Relaxed structures: Pnnm Bi2O2S(021) on P-6m2 InSe(0001)

1 cell of Bi2O2S(021) on 4 of InSe(0001), with [100] along [11-20]; the film is strained by +4.0% and −1.6% in the plane and −0.5% along its normal. The learned potential PET-MAD placed the film on the substrate, for up to three pairs of terminations. DFT then relaxed up to 6 Å on each side of the interface, with the rest of the substrate held and the rest of the film rigid, and the same atoms of each slab alone.

The interface (28 Bi, 32 In, 28 O, 14 S and 32 Se atoms), relaxed in r2SCAN+rVV10:
134
Lattice="4.026 0 0 0 13.9464 0 0 0 69.12" pbc="T T F"
Se 0.005 0.007 6.968
Se 2.018 3.493 6.968
Se 0.005 6.98 6.968
Se 2.018 10.467 6.968
In 0.005 2.331 8.24
In 2.018 5.817 8.24
In 0.005 9.304 8.24
In 2.018 12.79 8.24
In 0 2.324 11.029
In 2.013 5.811 11.029
In 0 9.298 11.029
In 2.013 12.784 11.029
Se 0 0 12.297
Se 2.013 3.487 12.297
Se 0 6.973 12.297
Se 2.013 10.46 12.297
Se 2.013 1.162 15.419
Se 0 4.649 15.419
Se 2.013 8.135 15.419
Se 0 11.622 15.419
In 0 0 16.687
In 2.013 3.487 16.687
In 0 6.973 16.687
In 2.013 10.46 16.687
In 0 0 19.474
In 2.013 3.487 19.474
In 0 6.973 19.474
In 2.013 10.46 19.474
Se 2.013 1.162 20.743
Se 0 4.649 20.743
Se 2.013 8.135 20.743
Se 0 11.622 20.743
Se 0 0 23.864
Se 2.013 3.487 23.864
Se 0 6.973 23.864
Se 2.013 10.46 23.864
In 0 2.324 25.132
In 2.013 5.811 25.132
In 0 9.298 25.132
In 2.013 12.784 25.132
In 0 2.324 27.92
In 2.013 5.811 27.92
In 0 9.298 27.92
In 2.013 12.784 27.92
Se 0 0 29.188
Se 2.013 3.487 29.188
Se 0 6.973 29.188
Se 2.013 10.46 29.188
Se 2.013 1.162 32.309
Se 0 4.649 32.309
Se 2.013 8.135 32.309
Se 0 11.622 32.309
In 0.001 13.936 33.519
In 2.012 3.499 33.584
In 0.001 6.974 33.596
In 2.014 10.461 33.589
In 0.061 13.845 36.253
In 2.027 3.543 36.379
In 0.019 6.956 36.41
In 2.04 10.449 36.391
Se 2.075 1.122 37.448
Se 0.009 4.635 37.702
Se 2.034 8.134 37.676
Se 0.03 11.614 37.666
Bi 0.374 0.419 40.212
O 2.12 13.184 40.635
S 1.883 2.491 40.817
O 1.476 6.193 40.778
Bi 3.165 5.164 41.454
Bi 1.471 8.229 41.71
O 0.102 0.124 42.328
O 3.512 7.245 42.278
S 3.746 10.563 42.433
Bi 2.305 12.889 42.758
Bi 0.297 2.19 43.314
S 2.002 4.653 43.837
O 1.519 8.093 43.882
O 2.136 1.2 43.976
Bi 3.392 7.185 44.625
Bi 1.245 10.371 44.864
O 3.553 9.194 45.544
O 0.122 2.172 45.615
S 3.845 12.609 45.6
Bi 2.248 1.152 46.211
Bi 0.24 4.28 46.478
O 2.099 3.25 47.128
S 1.821 6.684 47.141
O 1.546 10.162 47.164
Bi 3.404 9.144 47.816
Bi 1.386 12.278 48.079
S 3.84 0.75 48.748
O 3.555 11.245 48.728
O 0.087 4.205 48.768
Bi 2.248 3.194 49.42
Bi 0.24 6.322 49.687
O 2.099 5.292 50.337
S 1.821 8.725 50.35
O 1.546 12.204 50.374
Bi 3.404 11.186 51.026
Bi 1.386 0.373 51.288
O 3.555 13.287 51.938
S 3.84 2.791 51.957
O 0.087 6.247 51.977
Bi 2.248 5.236 52.629
Bi 0.24 8.364 52.896
O 2.099 7.334 53.547
O 1.546 0.3 53.583
S 1.821 10.767 53.56
Bi 3.404 13.228 54.235
Bi 1.386 2.415 54.498
O 3.555 1.382 55.147
S 3.84 4.833 55.166
O 0.087 8.289 55.186
Bi 2.248 7.278 55.839
Bi 0.24 10.405 56.106
O 1.546 2.342 56.792
O 2.099 9.376 56.756
S 1.821 12.809 56.769
Bi 3.258 1.159 57.473
Bi 1.385 4.358 57.676
O 3.526 3.435 58.401
S 4.013 6.909 58.442
O 0.108 10.368 58.376
Bi 2.307 9.353 59.037
Bi 0.265 12.572 59.6
S 1.745 0.959 59.859
O 1.484 4.273 60.007
O 2.11 11.409 60.064
Bi 3.472 3.287 60.578
Bi 1.155 6.359 60.829
O 3.459 5.338 61.457
S 3.905 9.051 61.545
O 0.102 12.297 61.732
Bi 2.414 11.094 62.172

The strained slab of Pnnm Bi2O2S(021) alone (28 Bi, 28 O and 14 S atoms), relaxed in r2SCAN+rVV10:
70
Lattice="4.026 0 0 0 13.9464 0 0 0 35.84" pbc="T T F"
Bi 0.433 0.42 6.905
O 2.144 13.149 7.336
S 1.95 2.439 7.531
O 1.484 6.173 7.597
Bi 3.182 5.15 8.247
Bi 1.487 8.208 8.5
O 0.127 0.106 9.008
O 3.526 7.231 9.064
S 3.77 10.544 9.2
Bi 2.332 12.866 9.453
Bi 0.321 2.152 10.06
S 2.035 4.606 10.612
O 2.161 1.163 10.717
O 1.534 8.071 10.663
Bi 3.413 7.171 11.409
Bi 1.269 10.368 11.626
O 3.572 9.182 12.303
O 0.141 2.146 12.355
S 3.861 12.593 12.355
Bi 2.267 1.126 12.965
Bi 0.259 4.254 13.232
O 2.118 3.224 13.882
S 1.84 6.658 13.896
O 1.565 10.136 13.919
Bi 3.423 9.118 14.571
Bi 1.405 12.252 14.833
S 3.859 0.724 15.502
O 0.106 4.179 15.522
O 3.575 11.219 15.483
Bi 2.267 3.168 16.174
Bi 0.259 6.296 16.442
O 2.118 5.266 17.092
S 1.84 8.699 17.105
O 1.565 12.178 17.128
Bi 3.423 11.16 17.78
Bi 1.405 0.348 18.043
S 3.859 2.765 18.712
O 0.106 6.221 18.732
O 3.575 13.261 18.692
Bi 2.267 5.21 19.384
Bi 0.259 8.338 19.651
O 1.565 0.274 20.337
O 2.118 7.308 20.301
S 1.84 10.741 20.314
Bi 3.423 13.202 20.99
Bi 1.405 2.389 21.252
O 3.575 1.356 21.901
S 3.859 4.807 21.921
O 0.106 8.263 21.941
Bi 2.267 7.252 22.593
Bi 0.259 10.379 22.86
O 1.565 2.316 23.547
O 2.118 9.35 23.511
S 1.84 12.783 23.524
Bi 3.277 1.133 24.228
Bi 1.404 4.332 24.431
O 0.127 10.342 25.13
O 3.545 3.409 25.156
S 0.006 6.883 25.196
Bi 2.326 9.327 25.792
Bi 0.284 12.546 26.355
S 1.764 0.933 26.613
O 1.503 4.247 26.761
O 2.129 11.383 26.818
Bi 3.491 3.261 27.332
Bi 1.174 6.333 27.584
O 3.478 5.311 28.211
S 3.924 9.025 28.3
O 0.121 12.271 28.486
Bi 2.433 11.068 28.927
